Relaxed structures from a DFT study of a vacancy of O in Y2O3 (Ia-3)

They can include metastable forms and reference structures, such as a clean host or a free molecule. Learned potentials proposed many of the starting structures, and made any amorphous part.

The perfect supercell (96 O and 64 Y atoms), relaxed in HSE06:
160
Lattice="0 -10.6089 -10.6089 -10.6089 10.6089 0 10.6089 0 -10.6089" pbc="T T T"
O 6.794 -6.685 -20.174
O 9.565 -9.119 -19.837
O 1.381 -1.044 -19.728
Y 7.608 -5.304 -18.566
Y -2.303 0 -18.566
Y 5.304 -2.652 -18.217
Y 0 2.652 -18.217
O 9.228 -6.349 -17.403
O 3.924 -4.26 -17.403
O 1.381 1.044 -17.403
O 6.349 -6.794 -17.294
O 1.044 -3.815 -17.294
O -1.044 -1.49 -17.294
O 6.794 -3.924 -16.958
O 3.815 -1.381 -16.958
O -1.49 1.381 -16.958
Y 7.957 -7.608 -15.913
Y 5.304 -5.304 -15.913
Y 2.652 -3.001 -15.913
Y -2.652 -2.303 -15.913
Y 0 0 -15.913
Y 2.652 2.303 -15.913
O 3.815 -6.685 -14.869
O -1.49 -3.924 -14.869
O 9.119 -3.924 -14.869
O 1.49 -1.381 -14.869
O -3.815 1.381 -14.869
O 4.26 -3.815 -14.533
O -4.26 -1.49 -14.533
O 6.349 -1.49 -14.533
O 1.044 1.49 -14.533
O -1.044 3.815 -14.533
O 3.924 -9.565 -14.424
O 6.685 -6.349 -14.424
O 1.381 -4.26 -14.424
O -1.381 -1.044 -14.424
O 3.924 1.044 -14.424
Y 5.304 -7.957 -13.61
Y 0 -2.652 -13.61
Y -2.303 -5.304 -13.261
Y 3.001 -5.304 -13.261
Y -3.001 0 -13.261
Y 2.303 0 -13.261
Y 7.608 0 -13.261
Y -2.303 5.304 -13.261
Y 0 -7.957 -12.912
Y -5.304 -2.652 -12.912
Y 5.304 -2.652 -12.912
Y 0 2.652 -12.912
O 1.381 -6.349 -12.099
O -3.924 -4.26 -12.099
O 6.685 -4.26 -12.099
O -6.685 -1.044 -12.099
O 3.924 -1.044 -12.099
O -1.381 1.044 -12.099
O 1.381 4.26 -12.099
O 4.26 -6.794 -11.99
O -1.044 -3.815 -11.99
O 1.044 -1.49 -11.99
O -4.26 1.49 -11.99
O 6.349 1.49 -11.99
O 4.26 3.815 -11.99
O -1.044 6.794 -11.99
O 1.49 -9.228 -11.653
O -1.49 -6.685 -11.653
O 3.815 -3.924 -11.653
O -3.815 -1.381 -11.653
O 6.794 -1.381 -11.653
O 1.49 1.381 -11.653
O -1.49 3.924 -11.653
Y 2.652 -7.608 -10.609
Y 0 -5.304 -10.609
Y 5.304 -5.304 -10.609
Y -2.652 -3.001 -10.609
Y -7.957 -2.303 -10.609
Y 2.652 -2.303 -10.609
Y -5.304 0 -10.609
Y 0 0 -10.609
Y 5.304 0 -10.609
Y -2.652 2.303 -10.609
Y 7.957 2.303 -10.609
Y 2.652 3.001 -10.609
Y 0 5.304 -10.609
Y -2.652 7.608 -10.609
O 1.49 -3.924 -9.565
O -1.49 -1.381 -9.565
O -6.794 1.381 -9.565
O 3.815 1.381 -9.565
O -3.815 3.924 -9.565
O 1.49 6.685 -9.565
O -1.49 9.228 -9.565
O 1.044 -6.794 -9.228
O -4.26 -3.815 -9.228
O -6.349 -1.49 -9.228
O 4.26 -1.49 -9.228
O -1.044 1.49 -9.228
O 1.044 3.815 -9.228
O -4.26 6.794 -9.228
O -1.381 -4.26 -9.119
O 1.381 -1.044 -9.119
O -3.924 1.044 -9.119
O 6.685 1.044 -9.119
O -6.685 4.26 -9.119
O 3.924 4.26 -9.119
O -1.381 6.349 -9.119
Y 0 -2.652 -8.306
Y -5.304 2.652 -8.306
Y 5.304 2.652 -8.306
Y 0 7.957 -8.306
Y 2.303 -5.304 -7.957
Y -7.608 0 -7.957
Y -2.303 0 -7.957
Y 3.001 0 -7.957
Y -3.001 5.304 -7.957
Y 2.303 5.304 -7.957
Y 0 2.652 -7.608
Y -5.304 7.957 -7.608
O -3.924 -1.044 -6.794
O 1.381 1.044 -6.794
O -1.381 4.26 -6.794
O -6.685 6.349 -6.794
O -3.924 9.565 -6.794
O 1.044 -3.815 -6.685
O -1.044 -1.49 -6.685
O -6.349 1.49 -6.685
O 4.26 1.49 -6.685
O -4.26 3.815 -6.685
O 3.815 -1.381 -6.349
O -1.49 1.381 -6.349
O -9.119 3.924 -6.349
O 1.49 3.924 -6.349
O -3.815 6.685 -6.349
Y 0 -5.304 -5.304
Y -2.652 -2.303 -5.304
Y -5.304 0 -5.304
Y 0 0 -5.304
Y 5.304 0 -5.304
Y 2.652 2.303 -5.304
Y -2.652 3.001 -5.304
Y -5.304 5.304 -5.304
Y 0 5.304 -5.304
Y -7.957 7.608 -5.304
O 1.49 -1.381 -4.26
O -3.815 1.381 -4.26
O -6.794 3.924 -4.26
O 1.044 1.49 -3.924
O -1.044 3.815 -3.924
O -6.349 6.794 -3.924
O -1.381 -1.044 -3.815
O -3.924 4.26 -3.815
O -9.228 6.349 -3.815
Y 0 -2.652 -3.001
Y -5.304 2.652 -3.001
Y 2.303 0 -2.652
Y -7.608 5.304 -2.652
O -1.381 1.044 -1.49
O -9.565 9.119 -1.381
O -6.794 6.685 -1.044
Y 0 0 0
Y -5.304 5.304 0

A periodic cell (95 O and 64 Y atoms, charge +1, net moment 1 μB), relaxed in HSE06:
159
Lattice="0 -10.6089 -10.6089 -10.6089 10.6089 0 10.6089 0 -10.6089" pbc="T T T"
O 6.791 -6.687 -20.176
O 9.567 -9.123 -19.83
O 1.378 -1.045 -19.726
Y 7.609 -5.304 -18.568
Y -2.29 0.011 -18.575
Y 5.305 -2.649 -18.218
Y 0.002 2.653 -18.211
O 9.228 -6.35 -17.408
O 3.918 -4.255 -17.406
O 1.378 1.034 -17.393
O 6.346 -6.791 -17.295
O 1.04 -3.83 -17.292
O -1.054 -1.489 -17.292
O 6.79 -3.925 -16.959
O 3.81 -1.379 -16.955
O -1.483 1.373 -16.945
Y -2.715 -2.227 -15.968
Y 5.285 -10.594 -15.906
Y 7.955 -7.607 -15.913
Y 5.3 -5.303 -15.917
Y 2.654 -2.992 -15.919
Y 0.01 -0.003 -15.912
Y 2.654 2.306 -15.915
O 3.801 -6.682 -14.868
O 9.119 -3.924 -14.871
O -3.811 1.375 -14.868
O 1.505 -1.373 -14.845
O 4.233 -3.814 -14.532
O -4.272 -1.479 -14.542
O 6.345 -1.49 -14.534
O 1.043 1.484 -14.532
O -1.046 3.815 -14.535
O 3.918 -9.559 -14.423
O 6.679 -6.348 -14.426
O 1.318 -4.254 -14.423
O -1.386 -1.151 -14.423
O 3.928 1.048 -14.422
Y 5.306 -7.952 -13.607
Y 0.073 -2.601 -13.54
Y 2.997 -5.306 -13.255
Y -3.003 -0.008 -13.256
Y 2.327 0.023 -13.253
Y 7.609 -0.002 -13.262
Y -2.305 5.305 -13.263
Y -2.356 -5.394 -13.151
Y 0.01 -7.961 -12.908
Y -5.314 -2.653 -12.913
Y 5.304 -2.652 -12.914
Y -0.002 2.654 -12.916
O 1.376 -6.348 -12.098
O -3.936 -4.271 -12.083
O 6.682 -4.26 -12.097
O -1.068 -3.84 -12.062
O -6.688 -1.042 -12.103
O 3.927 -1.045 -12.09
O -1.376 1.028 -12.111
O 1.38 4.257 -12.101
O 4.257 -6.788 -11.992
O 1.059 -1.488 -11.973
O -4.257 1.484 -11.996
O 6.348 1.487 -11.985
O 4.26 3.815 -11.987
O -1.046 6.793 -11.991
O 1.485 -9.222 -11.657
O 3.812 -3.925 -11.652
O -3.82 -1.385 -11.659
O 6.795 -1.382 -11.653
O 1.491 1.381 -11.651
O -1.491 3.919 -11.656
O -1.495 -6.701 -11.626
Y 2.657 -7.608 -10.605
Y 0.016 -5.305 -10.6
Y -2.659 -2.996 -10.611
Y -7.959 -2.3 -10.61
Y 2.671 -2.305 -10.591
Y -5.308 0.001 -10.608
Y 0.002 0.011 -10.596
Y 5.309 -0.002 -10.607
Y -2.657 2.303 -10.615
Y 7.949 2.285 -10.593
Y 2.654 2.997 -10.612
Y -5.301 5.304 -10.606
Y -0.002 5.302 -10.616
Y 5.29 5.307 -10.597
Y -2.652 7.607 -10.611
O 1.49 -3.924 -9.569
O -1.488 -1.381 -9.573
O -6.793 1.383 -9.565
O 3.817 1.378 -9.563
O -3.808 3.924 -9.56
O 1.49 6.686 -9.566
O -1.489 9.228 -9.563
O 1.043 -6.79 -9.229
O -4.256 -3.808 -9.229
O -6.35 -1.488 -9.229
O 4.267 -1.494 -9.22
O -1.046 1.488 -9.234
O 1.048 3.814 -9.23
O -4.256 6.79 -9.215
O -1.379 -4.257 -9.142
O 1.383 -1.045 -9.116
O -3.924 1.045 -9.122
O 6.687 1.039 -9.11
O -6.682 4.259 -9.118
O 3.924 4.258 -9.118
O -1.378 6.346 -9.121
Y 0 -2.651 -8.305
Y -5.3 2.654 -8.301
Y 5.305 2.652 -8.304
Y -0.004 7.953 -8.308
Y 2.308 -5.307 -7.952
Y -7.608 0.001 -7.958
Y -2.31 -0.003 -7.957
Y 3.001 0.001 -7.956
Y -2.988 5.305 -7.956
Y 2.317 5.312 -7.984
Y 0.001 2.631 -7.629
Y -5.314 7.952 -7.611
O -3.926 -1.042 -6.795
O 1.381 1.046 -6.797
O -1.354 4.258 -6.789
O -6.671 6.347 -6.792
O -3.924 9.573 -6.789
O 1.05 -3.815 -6.689
O -1.047 -1.489 -6.689
O -6.349 1.493 -6.684
O 4.259 1.491 -6.683
O -4.244 3.822 -6.676
O -1.491 1.388 -6.352
O -9.117 3.922 -6.35
O 1.508 3.916 -6.358
O 3.817 -1.38 -6.349
O -3.78 6.696 -6.319
Y 0.097 5.22 -5.355
Y -0.001 -5.303 -5.304
Y -2.654 -2.306 -5.304
Y -5.299 0.003 -5.307
Y -0.005 -0.003 -5.307
Y 2.661 2.291 -5.301
Y -2.649 3.011 -5.302
Y -5.301 5.306 -5.291
Y -7.958 7.61 -5.302
O 1.49 -1.375 -4.262
O -3.808 1.387 -4.26
O -6.788 3.925 -4.261
O 1.031 1.505 -3.928
O -1.049 3.904 -3.908
O -6.347 6.795 -3.923
O -1.381 -1.044 -3.817
O -3.921 4.254 -3.796
O -9.228 6.351 -3.817
Y -0.002 -2.653 -3.002
Y -5.31 2.646 -2.995
Y 2.299 -0.002 -2.65
Y -7.611 5.304 -2.652
O -1.38 1.05 -1.49
O -9.566 9.123 -1.382
O -6.798 6.688 -1.044
Y -10.607 10.606 -0.001

A periodic cell (95 O and 64 Y atoms, charge +2), relaxed in HSE06:
159
Lattice="0 -10.6089 -10.6089 -10.6089 10.6089 0 10.6089 0 -10.6089" pbc="T T T"
O 6.799 -6.678 -20.171
O 9.562 -9.113 -19.833
O 1.375 -1.046 -19.729
Y 7.616 -5.296 -18.566
Y -2.291 0.006 -18.567
Y 5.294 -2.659 -18.215
Y -0.001 2.656 -18.219
O 9.23 -6.349 -17.41
O 3.912 -4.253 -17.389
O 1.383 1.042 -17.388
O 6.35 -6.792 -17.299
O 1.047 -3.807 -17.28
O -1.018 -1.477 -17.275
O 6.788 -3.925 -16.959
O 3.789 -1.369 -16.922
O -1.469 1.376 -16.936
Y 2.67 2.348 -15.953
Y 5.301 -10.605 -15.909
Y 7.955 -7.606 -15.914
Y 5.308 -5.313 -15.916
Y 2.666 -3.007 -15.896
Y -2.672 -2.277 -15.935
Y 0.001 0.027 -15.904
O 3.81 -6.697 -14.877
O -1.496 -3.938 -14.895
O 9.118 -3.926 -14.873
O -3.811 1.377 -14.87
O 1.495 -1.393 -14.629
O 4.249 -3.829 -14.526
O -4.259 -1.486 -14.532
O 6.331 -1.487 -14.532
O 1.088 1.519 -14.547
O -1.039 3.809 -14.537
O 3.922 -9.569 -14.433
O 6.684 -6.352 -14.427
O 1.368 -4.29 -14.443
O -1.379 -1.056 -14.42
O 3.969 1.083 -14.432
Y -0.1 -2.766 -13.765
Y 5.303 -7.963 -13.619
Y -2.311 -5.326 -13.26
Y 3.004 -5.334 -13.264
Y -3.011 -0.004 -13.256
Y 7.609 0 -13.264
Y 2.43 0.139 -13.338
Y -2.305 5.307 -13.268
Y 0.005 -7.96 -12.918
Y -5.306 -2.65 -12.91
Y 5.298 -2.67 -12.923
Y -0.009 2.659 -12.929
O 1.38 -6.347 -12.097
O 6.682 -4.253 -12.112
O -3.88 -4.247 -12.089
O -6.686 -1.047 -12.097
O -1.367 1.019 -12.074
O 1.382 4.219 -12.101
O 4.26 -6.809 -11.996
O -0.927 -3.685 -11.979
O 3.762 -1.106 -12.045
O -4.261 1.489 -11.994
O 6.342 1.493 -11.987
O 4.266 3.813 -11.988
O -1.049 6.788 -11.987
O 1.485 -9.228 -11.659
O -1.488 -6.647 -11.653
O 6.744 -1.378 -11.66
O 1.486 1.28 -11.666
O -1.494 3.91 -11.665
O 3.838 -3.955 -11.645
O -3.817 -1.375 -11.647
Y 2.654 -7.616 -10.608
Y -5.295 -5.296 -10.607
Y 0.024 -5.307 -10.602
Y -2.651 -2.972 -10.602
Y -7.961 -2.307 -10.609
Y -5.318 -0.003 -10.603
Y 5.326 0.034 -10.604
Y -2.702 2.327 -10.623
Y 7.967 2.315 -10.605
Y 2.664 3.001 -10.607
Y -5.282 5.273 -10.619
Y -0.007 5.299 -10.61
Y -2.66 7.611 -10.609
Y -0.079 0.178 -10.463
Y 2.87 -2.401 -10.432
O 1.519 -3.924 -9.559
O -1.469 -1.329 -9.569
O -6.8 1.379 -9.559
O 3.816 1.376 -9.569
O -3.812 3.923 -9.561
O 1.485 6.676 -9.564
O -1.5 9.23 -9.561
O 1.415 -1.068 -9.312
O 1.044 -6.786 -9.228
O -4.252 -3.799 -9.227
O -6.356 -1.491 -9.217
O 4.332 -1.489 -9.186
O -1.073 1.541 -9.205
O 1.047 3.792 -9.234
O -4.272 6.787 -9.228
O -1.367 -4.23 -9.128
O -3.928 1.05 -9.119
O 6.685 1.045 -9.127
O -6.681 4.26 -9.123
O 3.922 4.26 -9.13
O -1.386 6.346 -9.124
Y 0.006 -2.648 -8.323
Y -5.31 2.654 -8.299
Y 5.312 2.665 -8.305
Y 0 7.956 -8.306
Y -7.616 -0.003 -7.958
Y -2.998 5.304 -7.958
Y 2.31 5.31 -7.966
Y 2.315 -5.315 -7.945
Y -2.34 0.004 -7.921
Y 3.013 0.02 -7.95
Y 0.007 2.669 -7.586
Y -5.27 7.944 -7.569
O -3.934 -1.048 -6.792
O 1.371 1.014 -6.831
O -1.376 4.257 -6.797
O -6.676 6.35 -6.792
O -3.908 9.572 -6.785
O 1.048 -3.801 -6.698
O -1.049 -1.492 -6.701
O -6.345 1.493 -6.687
O 4.252 1.481 -6.7
O -4.257 3.818 -6.679
O 3.814 -1.378 -6.359
O -1.494 1.38 -6.35
O -9.116 3.932 -6.355
O 1.496 3.912 -6.359
O -3.797 6.689 -6.341
Y -0.003 -5.294 -5.31
Y -2.653 -2.315 -5.3
Y -5.28 0.008 -5.324
Y -0.006 -0.01 -5.299
Y 2.657 2.292 -5.303
Y -2.649 3 -5.308
Y -5.301 5.314 -5.302
Y 0.017 5.263 -5.335
Y -7.958 7.612 -5.3
O 1.485 -1.382 -4.261
O -3.804 1.387 -4.257
O -6.775 3.934 -4.26
O 1.041 1.492 -3.937
O -1.044 3.819 -3.926
O -6.346 6.797 -3.921
O -1.389 -1.05 -3.817
O -3.903 4.278 -3.805
O -9.229 6.345 -3.815
Y 0 -2.655 -2.996
Y -5.27 2.69 -2.998
Y 2.303 -0.005 -2.651
Y -7.609 5.307 -2.653
O -1.388 1.058 -1.488
O -9.567 9.119 -1.38
O -6.784 6.682 -1.045
Y 0.001 -0.001 -0.003

A periodic cell (95 O and 64 Y atoms, charge -1, net moment 1 μB), relaxed in HSE06:
159
Lattice="0 -10.6089 -10.6089 -10.6089 10.6089 0 10.6089 0 -10.6089" pbc="T T T"
O 6.794 -6.682 -20.178
O 9.571 -9.116 -19.839
O 1.383 -1.044 -19.73
Y 7.621 -5.302 -18.577
Y -2.304 0.001 -18.562
Y 5.308 -2.655 -18.217
Y 0.014 2.667 -18.231
O 9.236 -6.346 -17.405
O 3.928 -4.263 -17.407
O 1.383 1.047 -17.406
O 6.36 -6.796 -17.299
O 1.047 -3.814 -17.325
O -1.04 -1.491 -17.295
O 6.801 -3.923 -16.963
O 3.817 -1.383 -16.963
O -1.482 1.383 -16.96
Y 7.962 -7.609 -15.917
Y 5.302 -5.311 -15.909
Y 2.655 -3.012 -15.921
Y -2.639 -2.308 -15.901
Y -0.001 -0.012 -15.901
Y 5.296 -0.002 -15.91
Y 2.647 2.305 -15.914
O 3.831 -6.699 -14.897
O -1.479 -3.931 -14.869
O 9.115 -3.924 -14.867
O 1.505 -1.389 -14.87
O -3.813 1.384 -14.868
O 1.379 -4.312 -14.537
O 4.268 -3.825 -14.525
O -4.256 -1.489 -14.531
O 6.347 -1.487 -14.534
O 1.042 1.491 -14.531
O -1.045 3.82 -14.53
O 3.925 -9.566 -14.42
O 6.69 -6.348 -14.426
O -1.369 -1.045 -14.415
O 3.923 1.043 -14.419
Y 5.296 -7.94 -13.609
Y 0.086 -2.701 -13.563
Y -2.304 -5.303 -13.262
Y 2.911 -5.302 -13.279
Y -2.989 -0.001 -13.264
Y 7.606 0.004 -13.255
Y -2.313 5.306 -13.26
Y 2.294 -0.005 -13.247
Y -0.011 -7.969 -12.92
Y -5.302 -2.65 -12.912
Y 5.307 -2.64 -12.928
Y -0.002 2.657 -12.91
O 1.379 -6.424 -12.136
O -3.936 -4.261 -12.102
O 6.654 -4.261 -12.089
O 3.916 -1.07 -12.09
O -6.687 -1.047 -12.101
O -1.389 1.064 -12.094
O 1.378 4.27 -12.101
O 4.256 -6.742 -11.986
O -1.089 -3.802 -12
O 0.991 -1.392 -11.986
O -4.27 1.498 -11.987
O 6.351 1.496 -11.99
O 4.26 3.819 -11.99
O -1.055 6.795 -11.991
O -1.481 -6.678 -11.665
O -3.817 -1.376 -11.656
O 6.799 -1.376 -11.659
O -1.497 3.932 -11.653
O 1.493 -9.248 -11.649
O 1.489 1.408 -11.65
Y 0.074 -5.237 -10.674
Y 2.66 -7.607 -10.614
Y -5.303 -5.301 -10.61
Y -2.652 -2.998 -10.609
Y 2.612 -2.355 -10.632
Y -7.955 -2.303 -10.611
Y -5.304 0 -10.613
Y 0.001 0.015 -10.597
Y 5.294 -0.011 -10.601
Y -2.656 2.306 -10.606
Y 7.965 2.315 -10.611
Y 2.653 3.009 -10.61
Y -5.29 5.294 -10.561
Y -0.002 5.307 -10.61
Y -2.657 7.611 -10.605
O -1.503 -1.37 -9.555
O -6.795 1.367 -9.566
O 3.815 1.396 -9.57
O 1.494 6.685 -9.578
O -1.492 9.23 -9.564
O 1.444 -3.893 -9.488
O -3.796 3.914 -9.531
O 1.065 -6.774 -9.248
O -4.265 -3.816 -9.229
O -6.347 -1.495 -9.23
O 4.269 -1.438 -9.207
O -1.062 1.505 -9.217
O 1.042 3.816 -9.232
O -4.192 6.786 -9.2
O -1.385 -4.252 -9.134
O 1.366 -1.037 -9.109
O -3.927 1.031 -9.122
O 6.691 1.051 -9.12
O -6.663 4.207 -9.093
O 3.927 4.266 -9.119
O -1.362 6.345 -9.116
Y -0.013 -2.65 -8.292
Y -5.297 2.638 -8.289
Y 5.307 2.652 -8.307
Y 0.002 7.958 -8.311
Y 2.329 -5.279 -7.983
Y -7.609 -0.002 -7.958
Y -2.309 0.002 -7.953
Y 3.001 -0.007 -7.968
Y 2.303 5.304 -7.962
Y -2.988 5.304 -7.943
Y 0 2.647 -7.609
Y -5.321 7.944 -7.641
O -3.929 -1.042 -6.791
O 1.376 1.042 -6.791
O -1.384 4.239 -6.804
O -6.681 6.345 -6.772
O -3.922 9.56 -6.797
O 1.042 -3.806 -6.662
O -1.058 -1.486 -6.671
O -6.351 1.482 -6.678
O 4.263 1.487 -6.689
O -4.263 3.81 -6.67
O -9.112 3.929 -6.354
O 1.491 3.917 -6.364
O 3.811 -1.383 -6.343
O -1.491 1.376 -6.341
O -3.811 6.68 -6.333
Y -2.654 -2.304 -5.303
Y 0.001 -0.002 -5.304
Y 2.655 2.301 -5.309
Y -2.656 2.995 -5.3
Y -10.6 5.305 -5.308
Y -5.301 5.308 -5.3
Y -0.016 5.304 -5.332
Y -7.954 7.609 -5.302
Y -5.3 10.603 -5.311
O 1.486 -1.384 -4.256
O -3.819 1.377 -4.26
O -6.799 3.923 -4.256
O 1.045 1.481 -3.926
O -1.05 3.807 -3.934
O -6.349 6.795 -3.915
O -1.383 -1.044 -3.808
O -3.927 4.254 -3.807
O -9.229 6.348 -3.806
Y -0.003 -2.654 -3
Y -5.307 2.651 -2.998
Y 2.304 -0.001 -2.653
Y -7.607 5.307 -2.651
O -1.385 1.035 -1.484
O -9.568 9.111 -1.38
O -6.795 6.687 -1.042
Y 0.001 0 0.001

A periodic cell (95 O and 64 Y atoms, charge +1, net moment 1 μB), relaxed in HSE06:
159
Lattice="0 -10.6089 -10.6089 -10.6089 10.6089 0 10.6089 0 -10.6089" pbc="T T T"
O 6.797 -6.681 -20.172
O 9.564 -9.116 -19.835
O 1.38 -1.045 -19.728
Y 7.614 -5.299 -18.567
Y -2.296 0.003 -18.566
Y 5.3 -2.656 -18.216
Y 0 2.655 -18.219
O 9.23 -6.348 -17.407
O 3.919 -4.256 -17.397
O 1.383 1.044 -17.397
O 6.35 -6.792 -17.296
O 1.047 -3.811 -17.288
O -1.03 -1.483 -17.286
O 6.792 -3.923 -16.959
O 3.804 -1.375 -16.941
O -1.478 1.379 -16.947
Y 5.305 -10.606 -15.91
Y 7.957 -7.607 -15.914
Y 5.307 -5.308 -15.914
Y 2.659 -3.002 -15.905
Y -2.66 -2.289 -15.924
Y 0.003 0.011 -15.91
Y 2.661 2.328 -15.936
O 3.812 -6.688 -14.871
O -1.483 -3.923 -14.877
O 9.12 -3.925 -14.871
O -3.811 1.379 -14.868
O 1.492 -1.385 -14.762
O 4.255 -3.819 -14.528
O -4.258 -1.488 -14.532
O 6.342 -1.487 -14.533
O 1.069 1.506 -14.541
O -1.04 3.811 -14.534
O 3.924 -9.565 -14.427
O 6.686 -6.349 -14.425
O 1.372 -4.271 -14.434
O -1.378 -1.053 -14.424
O 3.942 1.06 -14.425
Y -0.053 -2.714 -13.686
Y 5.304 -7.958 -13.614
Y -2.305 -5.313 -13.256
Y 3.002 -5.313 -13.26
Y -3.002 -0.003 -13.257
Y 7.61 0.001 -13.262
Y 2.374 0.074 -13.313
Y -2.303 5.306 -13.264
Y 0.004 -7.957 -12.914
Y -5.305 -2.651 -12.911
Y 5.304 -2.658 -12.917
Y -0.004 2.654 -12.921
O 1.383 -6.346 -12.099
O -3.909 -4.255 -12.094
O 6.686 -4.256 -12.105
O 3.853 -1.067 -12.073
O -6.685 -1.045 -12.097
O -1.377 1.041 -12.083
O 1.383 4.234 -12.1
O 4.262 -6.797 -11.992
O -1.013 -3.779 -12
O -4.26 1.491 -11.991
O 6.346 1.491 -11.989
O 4.263 3.812 -11.988
O -1.044 6.791 -11.988
O 1.489 -9.227 -11.655
O -1.486 -6.67 -11.651
O -3.815 -1.377 -11.65
O 6.773 -1.378 -11.656
O 1.491 1.318 -11.659
O -1.491 3.919 -11.658
O 3.832 -3.935 -11.643
Y 2.654 -7.61 -10.608
Y -5.3 -5.3 -10.608
Y 0.014 -5.3 -10.61
Y -2.65 -2.987 -10.61
Y -7.958 -2.305 -10.609
Y -5.31 -0.001 -10.606
Y 5.315 0.017 -10.608
Y -2.678 2.318 -10.617
Y 7.963 2.309 -10.607
Y 2.659 2.998 -10.607
Y -5.291 5.291 -10.611
Y -0.002 5.301 -10.61
Y -2.653 7.61 -10.609
Y 2.764 -2.355 -10.519
Y -0.049 0.098 -10.524
O 1.51 -3.921 -9.558
O -1.483 -1.353 -9.562
O -6.795 1.381 -9.561
O 3.817 1.377 -9.566
O -3.812 3.925 -9.562
O 1.489 6.68 -9.565
O -1.493 9.229 -9.563
O 1.045 -6.787 -9.229
O -4.254 -3.807 -9.229
O -6.351 -1.49 -9.223
O 4.289 -1.494 -9.212
O 1.398 -1.048 -9.208
O -1.052 1.51 -9.22
O 1.046 3.802 -9.231
O -4.262 6.793 -9.227
O -1.371 -4.243 -9.127
O -3.924 1.049 -9.118
O 6.686 1.044 -9.123
O -6.682 4.261 -9.12
O 3.922 4.258 -9.125
O -1.381 6.347 -9.122
Y 0.004 -2.648 -8.315
Y -5.306 2.655 -8.302
Y 5.31 2.658 -8.305
Y 0.001 7.957 -8.306
Y 2.311 -5.308 -7.95
Y -7.611 -0.001 -7.958
Y 3.007 0.01 -7.952
Y -2.998 5.306 -7.957
Y 2.307 5.307 -7.961
Y -2.324 0.002 -7.936
Y 0.005 2.662 -7.595
Y -5.287 7.95 -7.589
O -3.929 -1.045 -6.792
O 1.378 1.031 -6.81
O -1.377 4.26 -6.795
O -6.679 6.35 -6.792
O -3.915 9.568 -6.79
O 1.046 -3.807 -6.691
O -1.046 -1.49 -6.692
O -6.345 1.492 -6.685
O 4.258 1.486 -6.691
O -4.257 3.818 -6.682
O 3.816 -1.379 -6.354
O -9.117 3.929 -6.352
O 1.492 3.919 -6.354
O -1.491 1.382 -6.35
O -3.805 6.688 -6.344
Y -0.001 -5.298 -5.307
Y -2.651 -2.309 -5.301
Y -5.29 0.003 -5.316
Y -0.001 -0.004 -5.301
Y 2.656 2.3 -5.302
Y -2.65 3.002 -5.305
Y -5.301 5.31 -5.302
Y 0.009 5.286 -5.32
Y -7.956 7.61 -5.302
O 1.489 -1.38 -4.26
O -3.81 1.384 -4.259
O -6.784 3.928 -4.26
O 1.044 1.491 -3.929
O -1.044 3.818 -3.924
O -6.347 6.795 -3.922
O -1.383 -1.046 -3.815
O -3.914 4.268 -3.81
O -9.228 6.346 -3.814
Y 0.002 -2.653 -2.998
Y -5.286 2.672 -2.999
Y 2.304 -0.001 -2.651
Y -7.608 5.305 -2.652
O -1.383 1.051 -1.489
O -9.565 9.12 -1.38
O -6.791 6.683 -1.044
Y 0.002 0 -0.001
